Computed properties of La2NiZnSi2 (Pmm2)

This crystal was derived from Y2NiZnSi2 (Pmm2; itself a constructed crystal) by replacing Y by La.

The geometry is from r2SCAN (our DFT code, 500 eV cutoff) under symmetry constraints. Values from PBEsol (our DFT code) follow a separate relaxation.

Computing times, on virtual CPUs of a shared AMD EPYC server
Method | k-points | One run
r2SCAN (our DFT code) | 10×10×6 | 2.1 min on 1 CPU
PBEsol (our DFT code) | 10×10×6 | 83 s on 1 CPU
OFR2 (VASP) | 10×10×6 | not given
r2SCAN+rVV10 (our DFT code) | 10×10×6 | 73 s on 1 CPU
HSE06 (our DFT code) | 8×8×5 | 86 s on 4 CPUs
HISS (our DFT code) | 8×8×5 | 1.7 min on 4 CPUs
One run is the wall time to compute the 6-atom cell from scratch, at fixed geometry with those k-points, plus any analysis of its bands, orbitals and charges, which differs between methods.

The properties listed below are for a state with no moment on Ni. The plasma energy is the unscreened one, from the bands' slopes on the Fermi surface, which was sampled on a fine grid of its own, and not on the k-mesh. It is not the plasmon's energy, which is shifted by transitions between bands. Among metals that have been measured, Drude fits to optical data mostly come within 10% of such values for simple and noble metals. They are up to about 40% lower for transition metals and their compounds, and lower still for strongly correlated ones. The mean over directions is a root mean square. The resistivity is only the part that phonons cause in a perfect, ordered crystal, by the Boltzmann equation with harmonic phonons and no thermal expansion. In tests, half of 74 compounds measured 1.1 to 2 times r2SCAN's value, or 1.2 to 2.1 times PBEsol's, in part from their defects. A quarter measured more, carbides often several times as much, and a few about a third less than was computed. With a mean free path under about 3 nm a real metal's resistivity begins to saturate. That is left out, and may be why PBEsol puts titanium's and vanadium's about 25% high. Vanadium's is 60% high in r2SCAN, which makes its coupling too strong. The mean over directions is the inverse of the mean conductivity, and is near a polycrystal's value.

The crystal is orthorhombic, Pmm2 (No. 25), with a = 4.146 Å, b = 4.339 Å, c = 7.203 Å. Its sites are Si 1b (0, 1/2, 0.359), 1d (1/2, 1/2, 0.839); Ni 1b (0, 1/2, 0.683); Zn 1d (1/2, 1/2, 0.179); La 1a (0, 0, 0), 1c (1/2, 0, 0.521).

At 0 K, r2SCAN finds no imaginary vibration in a supercell of 108 atoms.

Method | Formation energy (eV/atom) | Volume per atom (Å³) | Resistivity from phonons at 300 K (mean over directions), in μΩ cm | Drude plasma energy (mean over directions), in eV
r2SCAN | −0.727 | 21.60 | 94.6 | 2.60
PBEsol | −0.687 | 20.82 | 92.1 | 2.83

It has no band gap in r2SCAN. It has none in HSE06 or HISS either.